Relaxed structures from a DFT study of a free-standing (001) film of 3 cation layers cut from polar orthorhombic (Pca21) HfO2; polar axis c, bare

They can include metastable forms, forms that only their symmetry keeps from distorting, and reference structures, such as a clean host or a free molecule. Many lattices were held, and may come from another functional. Learned potentials proposed many of the starting structures, and made any amorphous part.

A film (6 Hf and 12 O atoms), relaxed in r2SCAN+rVV10:
18
Lattice="5.0147 0 0 0 5.2247 0 0 0 20.8" pbc="T T F"
O 4.505 0.75 7.005
O 0.517 3.363 7.003
Hf 3.929 2.481 7.791
Hf 1.095 5.094 7.79
O 2.275 1.365 8.664
O 2.747 3.976 8.665
O 4.66 1.939 9.518
O 0.363 4.551 9.516
Hf 3.68 0.191 10.231
Hf 1.345 2.804 10.229
O 2.305 1.338 11.274
O 2.718 3.95 11.275
O 4.674 0.597 11.979
O 0.348 3.209 11.977
Hf 3.485 2.414 12.73
Hf 1.537 5.026 12.73
O 2.42 1.142 13.796
O 2.601 3.754 13.797

A film (6 Hf and 12 O atoms), relaxed in r2SCAN+rVV10:
18
Lattice="5.0147 0 0 0 5.2247 0 0 0 21.4" pbc="T T F"
O 1.981 1.206 6.984
O 4.75 3.742 7.336
Hf 3.177 2.501 7.9
Hf 0.873 5.167 8.142
O 4.393 1.171 8.642
O 2.449 4.087 9.048
O 2.051 1.566 9.546
O 0.15 4.428 10.089
Hf 3.497 0.36 10.432
Hf 1.28 2.954 10.895
O 4.693 1.769 11.221
O 2.92 4.043 11.775
O 2.295 1.376 12.117
O 0.606 3.621 12.843
Hf 3.943 2.403 13.102
Hf 2.153 4.921 13.46
O 3.934 0.672 13.984
O 2.894 3.427 14.416
